Relaxed surfaces of WO3 (I-42d)

Miller indices refer to the conventional cell with roughly a = 7.3 Å, c = 10.2 Å. A slab's termination, or an adsorbate's site, needn't be the most stable one. Unless it was free, the lattice is the bulk crystal's, which may come from another functional.

A (111) slab with H2O added as an adsorbate (H2O49W16), relaxed in r2SCAN with the first 19 atoms held:
67
Lattice="10.1607 0 0 5.0804 11.6122 0 0 0 24.0259" pbc="T T F"
O 2.255 1.545 5.702
O 8.218 8.822 5.913
O 7.657 4.043 6.362
O 10.31 3.442 6.483
O 10.746 10.504 6.536
W 1.196 2.005 6.942
O 9.366 6.012 6.924
O 6.792 6.69 7.172
W 8.454 7.708 7.17
O 10.187 0.686 7.418
W 8.889 4.323 7.494
O 12.659 11.443 7.827
O 10.175 8.304 7.896
W 11.25 9.782 7.996
O 8.322 2.494 8.234
O 2.095 2.44 8.411
O 12.843 8.89 8.466
W 8.695 0.828 8.728
O 7.745 8.196 8.749
O 7.807 5.126 8.928
O 5.175 7.947 8.894
O 10.251 4.147 9.105
W 6.565 6.506 9.119
O 14.674 10.623 9.356
O 10.676 10.685 9.477
O 5.108 5.473 9.671
W 4.042 8.981 9.812
O 10.184 1.628 9.981
O 2.548 4.501 10.088
W 11.21 3.089 10.185
O 7.691 0.679 10.257
O 3.219 7.153 10.506
O 6.953 7.037 10.759
O 2.641 1.988 10.922
W 3.699 5.515 11.018
O 12.707 9.711 11.008
O 5.279 1.094 11.206
W 11.521 11.04 11.231
O 5.072 8.884 11.408
O 9.755 7.408 11.549
O 4.517 3.722 11.681
O 10.826 3.657 11.816
W 4.016 2.05 12.053
O 10.253 10.245 12.15
O 4.981 6.34 12.292
O 2.589 5.293 12.597
W 6.038 7.799 12.618
O 7.588 9.173 12.637
O 7.26 0.134 12.87
O 3.33 0.344 12.969
W 9.269 7.147 13.152
O 7.526 6.648 13.293
O 2.726 2.79 13.527
O 5.298 2.089 13.727
W 8.59 10.297 13.726
W 11.627 4.395 13.8
O 10.262 5.755 13.76
H 2.38 2.027 14.008
O 5.393 8.305 14.099
O 9.626 8.595 14.174
W 6.29 0.723 14.323
O 10.408 3.051 14.365
O 10.218 11.038 14.791
O 7.575 10.419 15.072
H 10.216 2.92 15.302
O 2.119 4.837 15.293
O 7.283 1.195 15.624

A (111) slab with NH3 added as an adsorbate (H3NO48W16), relaxed in r2SCAN with the first 19 atoms held:
68
Lattice="10.1607 0 0 5.0804 11.6122 0 0 0 24.0259" pbc="T T F"
O 2.255 1.545 5.702
O 8.218 8.822 5.913
O 7.657 4.043 6.362
O 10.31 3.442 6.483
O 10.746 10.504 6.536
W 1.196 2.005 6.942
O 9.366 6.012 6.924
O 6.792 6.69 7.172
W 8.454 7.708 7.17
O 10.187 0.686 7.418
W 8.889 4.323 7.494
O 12.659 11.443 7.827
O 10.175 8.304 7.896
W 11.25 9.782 7.996
O 8.322 2.494 8.234
O 2.095 2.44 8.411
O 12.843 8.89 8.466
W 8.695 0.828 8.728
O 7.745 8.196 8.749
O 7.807 5.129 8.923
O 5.171 7.942 8.908
O 10.25 4.139 9.12
W 6.565 6.513 9.112
O 14.678 10.62 9.363
O 10.658 10.693 9.467
O 5.112 5.453 9.655
W 4.032 8.984 9.826
O 10.19 1.62 9.977
O 2.549 4.476 10.128
W 11.219 3.078 10.189
O 7.689 0.687 10.253
O 3.227 7.135 10.492
O 6.962 7.027 10.754
O 2.613 1.932 10.943
W 3.74 5.51 11.007
O 12.703 9.735 10.988
W 11.479 11.049 11.224
O 5.251 1.064 11.276
O 5.055 8.858 11.424
O 9.8 7.182 11.576
O 4.478 3.682 11.707
O 10.831 3.598 11.847
W 3.939 2.021 12.129
O 10.264 10.179 12.144
O 5.016 6.3 12.259
O 2.604 5.395 12.625
W 6.065 7.787 12.615
O 7.539 9.163 12.625
O 7.245 0.129 12.873
O 3.339 0.253 12.999
W 9.316 6.936 13.183
O 7.537 6.594 13.283
O 2.72 2.819 13.481
H 9.843 2.378 13.695
W 11.83 4.291 13.75
W 8.611 10.205 13.728
O 5.268 2.032 13.791
O 10.216 5.491 13.811
O 5.399 8.237 14.106
O 9.621 8.45 14.125
W 6.275 0.662 14.339
N 10.305 2.81 14.49
O 10.259 10.925 14.795
H 10.748 2.067 15.023
H 9.584 3.218 15.079
O 7.626 10.297 15.1
O 2.151 4.712 15.319
O 7.327 1.146 15.598
